Relaxed structures: F-43m CdS(110) on F-43m CuI(110)

1 cell of CdS(110) on 1 of CuI(110), with [1-10] along [1-10]; the film is strained by +2.1% and +2.1% in the plane and −2.2% along its normal. The learned potential PET-MAD placed the film on the substrate, for up to three pairs of terminations. DFT then relaxed up to 6 Å on each side of the interface, with the rest of the substrate held and the rest of the film rigid, and the same atoms of each slab alone.

The interface (11 Cd, 9 Cu, 9 I and 11 S atoms), relaxed in r2SCAN+rVV10:
40
Lattice="4.2321 0 0 0 5.9851 0 0 0 53.76" pbc="T T F"
I 2.1 1.431 7.149
Cu 4.214 0.667 8.34
Cu 2.138 2.717 9.331
I 0.013 4.346 9.463
Cu 0.006 5.941 11.464
I 2.12 1.448 11.587
Cu 2.116 2.993 13.661
I 0 4.489 13.661
Cu 0 0 15.777
I 2.116 1.496 15.777
Cu 2.116 2.993 17.893
I 0 4.489 17.893
I 2.116 1.476 19.99
Cu 0.001 5.968 20.02
Cu 2.111 2.977 22.095
I 4.228 4.464 22.133
I 2.108 1.396 24.161
Cu 4.221 5.806 24.397
S 4.229 4.574 26.24
Cd 2.113 3.223 26.435
Cd 4.227 0.11 28.268
S 2.111 1.538 28.327
Cd 2.11 3.098 30.341
S 4.226 4.535 30.309
Cd 4.226 0.082 32.344
S 2.11 1.525 32.343
Cd 2.11 3.075 34.371
S 4.226 4.518 34.369
Cd 4.226 0.082 36.397
S 2.11 1.525 36.395
Cd 2.11 3.075 38.423
S 4.226 4.518 38.422
Cd 4.226 0.082 40.449
S 2.11 1.525 40.448
Cd 2.111 3.115 42.416
S 4.227 4.555 42.499
S 2.113 1.553 44.454
Cd 4.23 0.121 44.594
Cd 2.114 3.518 46.006
S 4.231 4.63 46.625

The strained slab of F-43m CdS(110) alone (11 Cd and 11 S atoms), relaxed in r2SCAN+rVV10:
22
Lattice="4.2321 0 0 0 5.9851 0 0 0 33.6" pbc="T T F"
S 4.23 4.607 6.571
Cd 2.113 3.497 7.191
Cd 4.228 0.104 8.602
S 2.113 1.537 8.744
S 4.227 4.536 10.695
Cd 2.11 3.097 10.782
Cd 4.225 0.062 12.748
S 2.108 1.505 12.747
Cd 2.109 3.054 14.775
S 4.224 4.497 14.773
Cd 4.225 0.062 16.801
S 2.108 1.505 16.8
Cd 2.109 3.054 18.827
S 4.224 4.497 18.826
Cd 4.225 0.062 20.853
S 2.108 1.505 20.852
Cd 2.11 3.095 22.82
S 4.226 4.535 22.903
S 2.112 1.533 24.858
Cd 4.229 0.101 24.998
Cd 2.113 3.497 26.41
S 4.229 4.61 27.029
